Relaxed structures: P-62m Pd2Si(10-10) on F-43m BeSe(110)

5 cells of Pd2Si(10-10) on 6 of BeSe(110), with [1-210] along [1-1-2]; the film is strained by +2.3% and −2.3% in the plane and +0.3% along its normal. The learned potential PET-MAD placed the film on the substrate, for up to three pairs of terminations. DFT then relaxed up to 6 Å on each side of the interface, with the rest of the substrate held and the rest of the film rigid, and the same atoms of each slab alone.

The interface (60 Be, 90 Pd, 60 Se and 45 Si atoms), relaxed in r2SCAN+rVV10:
255
Lattice="3.6455 5.1555 0 -14.582 10.311 0 0 0 48" pbc="T T F"
Se 0.002 1.208 7.192
Se -7.289 6.363 7.192
Se -3.643 6.363 7.192
Se 0.002 6.363 7.192
Se -10.934 11.519 7.192
Se -7.289 11.519 7.192
Be -1.821 2.209 7.739
Be -9.112 7.365 7.739
Be -5.466 7.365 7.739
Be -1.821 7.365 7.739
Be -12.757 12.52 7.739
Be -9.112 12.52 7.739
Be 0.003 0.011 9.07
Se -5.467 3.871 9.132
Se -1.821 3.871 9.132
Se 1.824 3.871 9.132
Be -7.288 5.167 9.07
Be -3.643 5.167 9.07
Be 0.003 5.167 9.07
Se -12.758 9.027 9.132
Se -9.112 9.027 9.132
Se -5.467 9.027 9.132
Be -10.934 10.322 9.07
Be -7.288 10.322 9.07
Se 0.001 1.28 10.939
Se -7.29 6.436 10.939
Se -3.645 6.436 10.939
Se 0.001 6.436 10.939
Se -10.936 11.591 10.939
Se -7.29 11.591 10.939
Be -1.821 2.573 10.961
Be -9.112 7.729 10.961
Be -5.467 7.729 10.961
Be -1.821 7.729 10.961
Be -12.758 12.884 10.961
Be -9.112 12.884 10.961
Be 0 0 12.76
Se -5.468 3.867 12.76
Se -1.823 3.867 12.76
Se 1.823 3.867 12.76
Be -7.291 5.155 12.76
Be -3.646 5.155 12.76
Be 0 5.155 12.76
Se -12.759 9.022 12.76
Se -9.114 9.022 12.76
Se -5.468 9.022 12.76
Be -10.937 10.311 12.76
Be -7.291 10.311 12.76
Se 0 1.289 14.583
Be -1.823 2.578 14.583
Be 1.823 2.578 14.583
Se -7.291 6.444 14.583
Se -3.646 6.444 14.583
Se 0 6.444 14.583
Be -9.114 7.733 14.583
Be -5.468 7.733 14.583
Be -1.823 7.733 14.583
Se -10.937 11.6 14.583
Se -7.291 11.6 14.583
Be -9.114 12.889 14.583
Be 0 0 16.406
Se -5.468 3.867 16.406
Se -1.823 3.867 16.406
Se 1.823 3.867 16.406
Be -7.291 5.155 16.406
Be -3.646 5.155 16.406
Be 0 5.155 16.406
Se -12.759 9.022 16.406
Se -9.114 9.022 16.406
Se -5.468 9.022 16.406
Be -10.937 10.311 16.406
Be -7.291 10.311 16.406
Se 0 1.289 18.229
Be -1.823 2.578 18.229
Be 1.823 2.578 18.229
Se -7.291 6.444 18.229
Se -3.646 6.444 18.229
Se 0 6.444 18.229
Be -9.114 7.733 18.229
Be -5.468 7.733 18.229
Be -1.823 7.733 18.229
Se -10.937 11.6 18.229
Se -7.291 11.6 18.229
Be -9.114 12.889 18.229
Se -5.45 3.878 20.047
Se 1.824 3.889 20.047
Be -7.267 5.161 20.048
Se -9.116 9.031 19.996
Se -5.449 9.038 20.012
Be -10.963 10.291 20.037
Be -7.284 10.291 20.014
Se -1.796 3.865 20.059
Be -3.626 5.156 20.053
Be 0.012 5.18 20.086
Be -14.568 10.317 20.082
Se -9.127 14.151 20.051
Be -9.077 7.683 21.745
Be -1.792 2.507 21.822
Be -5.438 7.731 21.777
Se -7.247 11.582 21.812
Be -9.126 12.768 21.814
Be -12.734 12.896 21.848
Se -7.258 6.479 21.858
Se -3.627 6.487 21.857
Se -0.002 6.498 21.941
Be -1.816 7.768 21.874
Se -10.983 11.56 21.851
Se 0.062 1.276 21.974
Se -9.133 9.065 23.421
Be -7.264 10.189 23.489
Se -1.813 3.982 23.561
Se 1.898 3.978 23.581
Se -5.384 9.043 23.594
Be -11.031 10.215 23.645
Se -5.545 3.968 23.664
Be -3.716 5.23 23.66
Se -9.044 13.847 23.691
Be -10.72 15.301 23.749
Be -7.336 5.31 23.752
Be 0.071 5.277 23.85
Pd -2.179 5.495 25.599
Pd -5.017 7.383 25.56
Pd -8.016 9.526 25.642
Pd -10.946 11.528 25.608
Pd 0.702 3.279 25.667
Si -7.396 7.078 25.808
Si -13.278 11.278 25.812
Si -1.728 2.962 25.862
Si -4.513 5.107 26.029
Si -10.47 9.296 26.003
Pd -5.168 10.363 25.955
Pd -8.177 12.508 25.997
Pd 0.567 6.201 26.063
Pd -2.213 8.325 26.108
Pd -11.006 14.482 26.07
Pd -9.295 7.644 27.392
Pd -0.529 1.447 27.462
Si -7.076 10.827 27.508
Pd -3.439 3.545 27.582
Si 1.66 4.611 27.595
Pd -6.384 5.626 27.581
Si -1.221 6.686 27.623
Si -4.148 8.785 27.597
Pd -0.754 4.288 27.733
Pd -6.552 8.436 27.713
Si -9.975 12.892 27.656
Pd -3.647 6.415 27.802
Pd -12.231 9.747 27.77
Pd -9.471 10.52 27.797
Pd -12.373 12.562 27.774
Pd 0.757 6.355 29.085
Pd -2.176 8.452 29.084
Pd -5.124 10.541 29.054
Pd -7.96 12.54 29.08
Pd -10.993 14.654 29.104
Si -1.597 3.101 29.574
Si -4.488 5.162 29.594
Si -7.42 7.252 29.555
Si -10.325 9.289 29.59
Si -13.289 11.379 29.576
Pd 0.982 3.663 29.901
Pd -1.894 5.741 29.897
Pd -4.811 7.867 29.92
Pd -7.725 9.849 29.892
Pd -10.617 11.976 29.932
Pd -0.849 1.057 31.042
Pd -3.766 3.119 31.042
Pd -6.682 5.181 31.042
Pd -9.598 7.243 31.042
Pd -12.515 9.306 31.042
Si 0.25 5.708 31.371
Si -2.667 7.77 31.371
Si -5.583 9.832 31.371
Si -8.499 11.895 31.371
Si -11.416 13.957 31.371
Pd -1.097 3.795 31.77
Pd -4.014 5.858 31.77
Pd -6.93 7.92 31.77
Pd -9.846 9.982 31.77
Pd -12.763 12.044 31.77
Si -0.118 2.086 33.249
Si -3.034 4.149 33.249
Si -5.951 6.211 33.249
Pd 1.11 6.912 33.25
Si -8.867 8.273 33.249
Pd -1.806 8.974 33.25
Si -11.783 10.335 33.249
Pd -4.723 11.036 33.25
Pd -7.639 13.098 33.25
Pd -10.555 15.16 33.25
Pd 1.323 4.114 33.251
Pd -1.593 6.176 33.251
Pd -4.51 8.239 33.251
Pd -7.426 10.301 33.251
Pd -10.342 12.363 33.251
Pd -1.098 3.795 34.729
Pd -4.014 5.857 34.729
Pd -6.931 7.92 34.729
Pd -9.847 9.982 34.729
Pd -12.764 12.044 34.729
Si 0.25 5.708 35.13
Si -2.666 7.77 35.13
Si -5.583 9.832 35.13
Si -8.499 11.895 35.13
Si -11.415 13.957 35.13
Pd -0.849 1.057 35.456
Pd -3.765 3.119 35.456
Pd -6.681 5.181 35.456
Pd -9.598 7.244 35.456
Pd -12.514 9.306 35.456
Pd 0.998 3.666 36.593
Pd -1.918 5.728 36.593
Pd -4.835 7.791 36.593
Pd -7.751 9.853 36.593
Pd -10.668 11.915 36.593
Si -1.591 3.102 36.938
Si -4.508 5.165 36.938
Si -7.424 7.227 36.938
Si -10.34 9.289 36.938
Si -13.257 11.351 36.938
Pd 0.723 6.371 37.383
Pd -2.194 8.433 37.383
Pd -5.11 10.495 37.383
Pd -8.026 12.557 37.383
Pd -10.943 14.62 37.383
Pd -0.721 4.329 38.731
Pd -3.638 6.391 38.731
Pd -6.554 8.453 38.731
Pd -9.47 10.515 38.731
Pd -12.387 12.578 38.731
Pd -0.544 1.484 38.919
Pd -3.46 3.547 38.919
Si 1.684 4.638 38.904
Pd -6.377 5.609 38.919
Si -1.232 6.7 38.904
Pd -9.293 7.671 38.919
Si -4.149 8.762 38.904
Pd -12.209 9.733 38.919
Si -7.065 10.824 38.904
Si -9.981 12.887 38.904
Pd 0.657 6.278 40.368
Pd -2.259 8.34 40.368
Pd -5.176 10.402 40.368
Pd -8.092 12.464 40.368
Pd -11.009 14.527 40.368
Si -1.619 3.058 40.612
Si -4.535 5.12 40.612
Si -7.452 7.182 40.612
Si -10.368 9.244 40.612
Si -13.285 11.306 40.612
Pd 0.74 3.305 40.845
Pd -2.176 5.367 40.845
Pd -5.093 7.43 40.845
Pd -8.009 9.492 40.845
Pd -10.926 11.554 40.845

The strained slab of P-62m Pd2Si(10-10) alone (90 Pd and 45 Si atoms), relaxed in r2SCAN+rVV10:
135
Lattice="3.6455 5.1555 0 -14.582 10.311 0 0 0 28.8" pbc="T T F"
Pd 0.755 3.293 6.804
Pd -2.162 5.356 6.805
Pd -5.078 7.419 6.805
Pd -7.995 9.48 6.804
Pd -10.911 11.544 6.805
Si -1.61 3.043 7.044
Si -4.528 5.106 7.045
Si -7.442 7.166 7.044
Si -10.361 9.231 7.044
Si -13.275 11.291 7.045
Pd 0.676 6.276 7.267
Pd -2.242 8.339 7.269
Pd -5.155 10.399 7.268
Pd -8.076 12.464 7.268
Pd -10.989 14.524 7.268
Pd -0.523 1.487 8.712
Pd -3.44 3.55 8.711
Si 1.699 4.63 8.726
Pd -6.356 5.612 8.717
Si -1.217 6.692 8.725
Pd -9.273 7.674 8.708
Si -4.134 8.755 8.728
Pd -12.188 9.737 8.717
Si -7.05 10.817 8.724
Si -9.966 12.879 8.728
Pd -0.71 4.316 8.917
Pd -3.626 6.378 8.918
Pd -6.543 8.441 8.918
Pd -9.459 10.502 8.918
Pd -12.376 12.565 8.918
Pd 0.753 6.386 10.246
Pd -2.163 8.447 10.246
Pd -5.082 10.511 10.246
Pd -7.995 12.572 10.246
Pd -10.914 14.635 10.246
Si -1.566 3.112 10.726
Si -4.482 5.174 10.726
Si -7.399 7.236 10.726
Si -10.315 9.298 10.726
Si -13.232 11.361 10.727
Pd 1.033 3.689 11.046
Pd -1.883 5.751 11.046
Pd -4.799 7.815 11.047
Pd -7.716 9.875 11.046
Pd -10.631 11.939 11.047
Pd -0.826 1.061 12.192
Pd -3.742 3.123 12.192
Pd -6.659 5.185 12.192
Pd -9.575 7.248 12.192
Pd -12.492 9.31 12.192
Si 0.273 5.712 12.521
Si -2.643 7.775 12.521
Si -5.56 9.837 12.521
Si -8.476 11.899 12.521
Si -11.393 13.961 12.521
Pd -1.074 3.8 12.92
Pd -3.99 5.862 12.92
Pd -6.907 7.924 12.92
Pd -9.823 9.986 12.92
Pd -12.739 12.049 12.92
Si -0.094 2.091 14.399
Pd 1.347 4.118 14.401
Si -3.011 4.153 14.399
Si -5.927 6.215 14.399
Pd -1.57 6.181 14.401
Pd 1.133 6.916 14.4
Pd -4.486 8.243 14.401
Si -8.844 8.277 14.399
Pd -1.783 8.978 14.4
Si -11.76 10.339 14.399
Pd -7.403 10.305 14.401
Pd -4.699 11.04 14.4
Pd -10.319 12.367 14.401
Pd -7.616 13.102 14.4
Pd -10.532 15.165 14.4
Pd -1.075 3.8 15.879
Pd -3.991 5.862 15.879
Pd -6.907 7.924 15.879
Pd -9.824 9.986 15.879
Pd -12.74 12.048 15.879
Si 0.273 5.712 16.28
Si -2.643 7.774 16.28
Si -5.559 9.837 16.28
Si -8.476 11.899 16.28
Si -11.392 13.961 16.28
Pd -0.825 1.061 16.607
Pd -3.742 3.123 16.607
Pd -6.658 5.186 16.607
Pd -9.574 7.248 16.607
Pd -12.491 9.31 16.607
Pd 1.021 3.671 17.743
Pd -1.895 5.733 17.743
Pd -4.812 7.795 17.743
Pd -7.728 9.857 17.743
Pd -10.644 11.919 17.743
Si -1.568 3.107 18.088
Si -4.484 5.169 18.088
Si -7.401 7.231 18.088
Si -10.317 9.293 18.088
Si -13.233 11.355 18.088
Pd 0.746 6.375 18.533
Pd -2.17 8.437 18.533
Pd -5.087 10.5 18.533
Pd -8.003 12.562 18.533
Pd -10.919 14.624 18.533
Pd -0.698 4.333 19.881
Pd -3.614 6.395 19.881
Pd -6.531 8.457 19.881
Pd -9.447 10.52 19.881
Pd -12.364 12.582 19.881
Pd -0.52 1.489 20.069
Pd -3.437 3.551 20.069
Si 1.708 4.642 20.054
Pd -6.353 5.613 20.069
Si -1.209 6.704 20.054
Pd -9.27 7.675 20.069
Si -4.125 8.767 20.054
Pd -12.186 9.738 20.069
Si -7.042 10.829 20.054
Si -9.958 12.891 20.054
Pd 0.68 6.282 21.518
Pd -2.236 8.344 21.518
Pd -5.153 10.406 21.518
Pd -8.069 12.469 21.518
Pd -10.985 14.531 21.518
Si -1.596 3.062 21.762
Si -4.512 5.124 21.762
Si -7.428 7.186 21.762
Si -10.345 9.248 21.762
Si -13.261 11.311 21.762
Pd 0.763 3.31 21.995
Pd -2.153 5.372 21.995
Pd -5.069 7.434 21.995
Pd -7.986 9.496 21.995
Pd -10.902 11.559 21.995

The interface (60 Be, 90 Pd, 60 Se and 45 Si atoms), relaxed in r2SCAN+rVV10:
255
Lattice="3.6455 5.1555 0 -14.582 10.311 0 0 0 48" pbc="T T F"
Se 0.002 1.208 7.181
Se -7.289 6.363 7.181
Se -3.643 6.363 7.181
Se 0.002 6.363 7.181
Se -10.934 11.519 7.181
Se -7.289 11.519 7.181
Be -1.821 2.209 7.729
Be -9.112 7.365 7.729
Be -5.466 7.365 7.729
Be -1.821 7.365 7.729
Be -12.757 12.52 7.729
Be -9.112 12.52 7.729
Be 0.003 0.011 9.059
Se -5.467 3.871 9.121
Se -1.821 3.871 9.121
Se 1.824 3.871 9.121
Be -7.288 5.167 9.059
Be -3.643 5.167 9.059
Be 0.003 5.167 9.059
Se -12.758 9.027 9.121
Se -9.112 9.027 9.121
Se -5.467 9.027 9.121
Be -10.934 10.322 9.059
Be -7.288 10.322 9.059
Se 0.001 1.28 10.929
Se -7.29 6.436 10.929
Se -3.645 6.436 10.929
Se 0.001 6.436 10.929
Se -10.936 11.591 10.929
Se -7.29 11.591 10.929
Be -1.821 2.573 10.95
Be -9.112 7.729 10.95
Be -5.467 7.729 10.95
Be -1.821 7.729 10.95
Be -12.758 12.884 10.95
Be -9.112 12.884 10.95
Be 0 0 12.75
Se -5.468 3.867 12.75
Se -1.823 3.867 12.75
Se 1.823 3.867 12.75
Be -7.291 5.155 12.75
Be -3.646 5.155 12.75
Be 0 5.155 12.75
Se -12.759 9.022 12.75
Se -9.114 9.022 12.75
Se -5.468 9.022 12.75
Be -10.937 10.311 12.75
Be -7.291 10.311 12.75
Se 0 1.289 14.573
Be -1.823 2.578 14.573
Be 1.823 2.578 14.573
Se -7.291 6.444 14.573
Se -3.646 6.444 14.573
Se 0 6.444 14.573
Be -9.114 7.733 14.573
Be -5.468 7.733 14.573
Be -1.823 7.733 14.573
Se -10.937 11.6 14.573
Se -7.291 11.6 14.573
Be -9.114 12.889 14.573
Be 0 0 16.395
Se -5.468 3.867 16.395
Se -1.823 3.867 16.395
Se 1.823 3.867 16.395
Be -7.291 5.155 16.395
Be -3.646 5.155 16.395
Be 0 5.155 16.395
Se -12.759 9.022 16.395
Se -9.114 9.022 16.395
Se -5.468 9.022 16.395
Be -10.937 10.311 16.395
Be -7.291 10.311 16.395
Se 0 1.289 18.218
Be -1.823 2.578 18.218
Be 1.823 2.578 18.218
Se -7.291 6.444 18.218
Se -3.646 6.444 18.218
Se 0 6.444 18.218
Be -9.114 7.733 18.218
Be -5.468 7.733 18.218
Be -1.823 7.733 18.218
Se -10.937 11.6 18.218
Se -7.291 11.6 18.218
Be -9.114 12.889 18.218
Se -1.836 3.872 20.046
Se 1.818 3.85 20.032
Be 0.002 5.139 20.036
Be -3.66 5.151 20.035
Se -12.78 9.04 20.046
Se -9.118 9.026 20.017
Se -5.485 9.044 19.973
Se -1.828 9.008 20.032
Be -7.31 10.32 20.023
Be -3.652 10.302 20.034
Be 3.622 5.164 20.061
Be -10.941 10.31 20.06
Be -5.512 7.734 21.734
Se -3.702 6.469 21.84
Be -9.114 7.678 21.759
Be -1.851 7.674 21.808
Se -7.329 11.635 21.823
Be -12.766 12.804 21.805
Se -0.048 1.304 21.905
Be -1.846 2.586 21.863
Se -7.289 6.434 21.855
Se 0 6.431 21.896
Se -10.916 11.562 21.917
Be -9.141 12.885 21.851
Se -5.554 9.101 23.413
Be 0.009 4.957 23.508
Se 1.909 3.712 23.614
Se -9.072 8.867 23.644
Se -1.879 8.995 23.599
Se -12.76 9.099 23.647
Be -7.357 10.291 23.57
Se -1.951 3.953 23.681
Be -3.818 5.212 23.654
Be -3.728 10.27 23.669
Be -0.031 0.083 23.798
Be -10.851 10.312 23.845
Pd -2.697 6.083 25.548
Pd -8.813 10.532 25.481
Pd -11.566 12.307 25.524
Pd 0.251 3.964 25.599
Pd -5.535 8.113 25.67
Pd 0.205 1.045 25.927
Pd -8.454 7.448 25.936
Si -1.429 8.084 25.942
Si -7.166 12.098 25.938
Pd -2.656 3.1 26.004
Si 1.543 5.924 25.983
Si -4.299 10.214 25.973
Si -10.168 14.212 25.978
Pd -5.374 5.386 26.189
Pd -11.33 9.519 26.169
Pd -0.561 6.063 27.356
Pd -3.417 8.214 27.394
Pd -6.511 10.151 27.423
Pd -9.362 12.368 27.402
Pd 2.247 3.905 27.538
Si -9.037 9.767 27.721
Si -3.226 5.657 27.757
Si -6.069 7.657 27.83
Si -11.838 11.736 27.765
Si -0.272 3.544 27.852
Pd -7.461 5.812 28.146
Pd -10.255 7.79 28.13
Pd -1.561 1.627 28.181
Pd -4.402 3.674 28.161
Pd -13.263 9.922 28.17
Pd 0.862 1.986 29.616
Si 3.064 5.083 29.649
Pd -4.99 6.093 29.606
Pd -2.264 6.828 29.601
Si 0.155 7.152 29.649
Pd -5.151 8.893 29.629
Si -2.747 9.225 29.617
Pd -10.799 10.194 29.618
Pd -8.122 10.969 29.596
Si -8.583 13.352 29.619
Pd -2.041 4.034 29.665
Pd 0.643 4.794 29.66
Pd -7.875 8.173 29.697
Si -5.706 11.27 29.659
Pd -10.989 12.992 29.65
Pd -1.552 1.65 31.1
Pd -4.468 3.712 31.1
Pd -7.385 5.774 31.1
Pd -10.301 7.837 31.1
Pd -13.217 9.899 31.1
Si -0.204 3.563 31.5
Si -3.12 5.625 31.5
Si -6.037 7.687 31.5
Si -8.953 9.749 31.5
Si -11.869 11.812 31.5
Pd 2.343 4.067 31.827
Pd -0.573 6.129 31.827
Pd -3.49 8.192 31.827
Pd -6.406 10.254 31.827
Pd -9.322 12.316 31.827
Pd 0.519 1.489 33.027
Pd -2.397 3.551 33.027
Pd -5.313 5.614 33.027
Pd -8.23 7.676 33.027
Pd -11.146 9.738 33.027
Si 1.619 6.141 33.355
Si -1.298 8.203 33.355
Si -4.214 10.265 33.355
Si -7.131 12.327 33.355
Si -10.047 14.389 33.355
Pd 0.272 4.228 33.755
Pd -2.645 6.29 33.755
Pd -5.561 8.352 33.755
Pd -8.478 10.414 33.755
Pd -11.394 12.477 33.755
Pd -1.167 2.188 35.235
Si 1.251 2.519 35.234
Pd -4.083 4.251 35.235
Pd 2.692 4.547 35.235
Si -1.665 4.581 35.234
Pd -6.999 6.313 35.235
Si -4.582 6.643 35.234
Pd -0.224 6.609 35.235
Pd -9.916 8.375 35.235
Si -7.498 8.706 35.234
Pd -3.141 8.671 35.235
Pd -12.832 10.437 35.235
Pd -6.057 10.733 35.235
Si -10.415 10.768 35.234
Pd -8.973 12.795 35.235
Pd 0.264 4.214 36.728
Pd -2.652 6.276 36.728
Pd -5.568 8.338 36.728
Pd -8.485 10.4 36.728
Pd -11.401 12.463 36.728
Si 1.623 6.141 37.093
Si -1.293 8.203 37.093
Si -4.21 10.265 37.093
Si -7.126 12.327 37.093
Si -10.043 14.39 37.093
Pd 0.489 1.438 37.387
Pd -2.428 3.501 37.387
Pd -5.344 5.563 37.387
Pd -8.26 7.625 37.387
Pd -11.177 9.687 37.387
Pd 2.394 4.133 38.589
Pd -0.522 6.195 38.589
Pd -3.438 8.257 38.589
Pd -6.355 10.32 38.589
Pd -9.271 12.382 38.589
Si -0.134 3.653 39.006
Si -3.051 5.716 39.006
Si -5.967 7.778 39.006
Si -8.884 9.84 39.006
Si -11.8 11.902 39.006
Pd -1.511 1.703 39.343
Pd -4.428 3.765 39.343
Pd -7.344 5.827 39.343
Pd -10.26 7.89 39.343
Pd -13.177 9.952 39.343
Pd 0.958 2.104 40.483
Pd -1.959 4.166 40.483
Pd -4.875 6.229 40.483
Pd -7.791 8.291 40.483
Pd -10.708 10.353 40.483
Si 3.156 5.209 40.764
Si 0.239 7.271 40.764
Si -2.677 9.333 40.764
Si -5.593 11.395 40.764
Si -8.51 13.457 40.764
Pd 0.778 4.94 40.856
Pd -2.138 7.002 40.856
Pd -5.055 9.064 40.856
Pd -7.971 11.127 40.856
Pd -10.888 13.189 40.856

The strained slab of P-62m Pd2Si(10-10) alone (90 Pd and 45 Si atoms), relaxed in r2SCAN+rVV10:
135
Lattice="3.6455 5.1555 0 -14.582 10.311 0 0 0 28.8" pbc="T T F"
Pd 0.156 4.078 6.773
Pd -2.786 6.16 6.771
Pd -5.67 8.199 6.772
Pd -8.614 10.281 6.772
Pd -11.522 12.332 6.771
Si 1.506 6.011 7.153
Si -1.41 8.073 7.154
Si -4.325 10.135 7.154
Si -7.242 12.198 7.153
Si -10.161 14.256 7.155
Pd 0.274 1.172 7.315
Pd -2.637 3.245 7.317
Pd -5.558 5.297 7.316
Pd -8.468 7.369 7.317
Pd -11.391 9.422 7.316
Pd 2.305 4.042 8.61
Pd -0.616 6.106 8.603
Pd -3.53 8.169 8.614
Pd -6.445 10.231 8.601
Pd -9.367 12.294 8.61
Si -0.263 3.54 8.942
Si -3.162 5.591 8.941
Si -6.099 7.669 8.941
Si -8.997 9.716 8.941
Si -11.921 11.785 8.943
Pd -1.585 1.641 9.378
Pd -4.498 3.703 9.379
Pd -7.417 5.768 9.379
Pd -10.332 7.826 9.378
Pd -13.249 9.891 9.379
Pd 0.83 1.964 10.822
Pd -2.085 4.024 10.829
Pd 0.613 4.751 10.811
Si 3.032 5.076 10.822
Pd -5.001 6.089 10.819
Pd -2.301 6.811 10.812
Si 0.115 7.138 10.823
Pd -7.919 8.15 10.829
Pd -5.22 8.875 10.812
Si -2.801 9.2 10.822
Pd -10.833 10.212 10.821
Pd -8.134 10.936 10.81
Si -5.718 11.262 10.823
Pd -11.052 12.999 10.814
Si -8.634 13.325 10.822
Pd -1.594 1.626 12.287
Pd -4.51 3.689 12.287
Pd -7.427 5.751 12.287
Pd -10.343 7.813 12.287
Pd -13.26 9.875 12.287
Si -0.246 3.539 12.687
Si -3.162 5.601 12.687
Si -6.079 7.664 12.687
Si -8.995 9.726 12.687
Si -11.911 11.788 12.687
Pd 2.301 4.044 13.014
Pd -0.615 6.106 13.014
Pd -3.532 8.168 13.014
Pd -6.448 10.23 13.014
Pd -9.365 12.293 13.014
Pd 0.477 1.466 14.214
Pd -2.439 3.528 14.214
Pd -5.355 5.59 14.214
Pd -8.272 7.652 14.214
Pd -11.188 9.714 14.214
Si 1.577 6.117 14.542
Si -1.34 8.179 14.542
Si -4.256 10.241 14.542
Si -7.173 12.304 14.542
Si -10.089 14.366 14.542
Pd 0.23 4.204 14.942
Pd -2.687 6.266 14.942
Pd -5.603 8.329 14.942
Pd -8.52 10.391 14.942
Pd -11.436 12.453 14.942
Pd -1.209 2.165 16.421
Si 1.209 2.495 16.421
Pd -4.125 4.227 16.421
Pd 2.65 4.523 16.422
Si -1.708 4.558 16.421
Pd -7.041 6.289 16.421
Si -4.624 6.62 16.421
Pd -0.266 6.585 16.422
Pd -9.958 8.352 16.421
Pd -3.183 8.648 16.422
Si -7.54 8.682 16.421
Pd -12.874 10.414 16.421
Si -10.457 10.744 16.421
Pd -6.099 10.71 16.422
Pd -9.016 12.772 16.422
Pd 0.222 4.19 17.915
Pd -2.694 6.253 17.915
Pd -5.611 8.315 17.915
Pd -8.527 10.377 17.915
Pd -11.443 12.439 17.915
Si 1.581 6.117 18.28
Si -1.335 8.18 18.28
Si -4.252 10.242 18.28
Si -7.168 12.304 18.28
Si -10.085 14.366 18.28
Pd 0.447 1.415 18.573
Pd -2.47 3.477 18.573
Pd -5.386 5.539 18.573
Pd -8.302 7.602 18.573
Pd -11.219 9.664 18.573
Pd 2.352 4.109 19.776
Pd -0.564 6.172 19.776
Pd -3.481 8.234 19.776
Pd -6.397 10.296 19.776
Pd -9.313 12.358 19.776
Si -0.176 3.63 20.193
Si -3.093 5.692 20.193
Si -6.009 7.754 20.193
Si -8.926 9.816 20.193
Si -11.842 11.879 20.193
Pd -1.553 1.679 20.53
Pd -4.47 3.742 20.53
Pd -7.386 5.804 20.53
Pd -10.302 7.866 20.53
Pd -13.219 9.928 20.53
Pd 0.916 2.081 21.669
Pd -2.001 4.143 21.669
Pd -4.917 6.205 21.669
Pd -7.833 8.267 21.669
Pd -10.75 10.329 21.669
Pd 0.736 4.917 22.043
Si 3.114 5.185 21.95
Pd -2.18 6.979 22.043
Si 0.197 7.247 21.95
Pd -5.097 9.041 22.043
Si -2.719 9.31 21.95
Pd -8.013 11.103 22.043
Si -5.636 11.372 21.95
Pd -10.93 13.165 22.043
Si -8.552 13.434 21.95
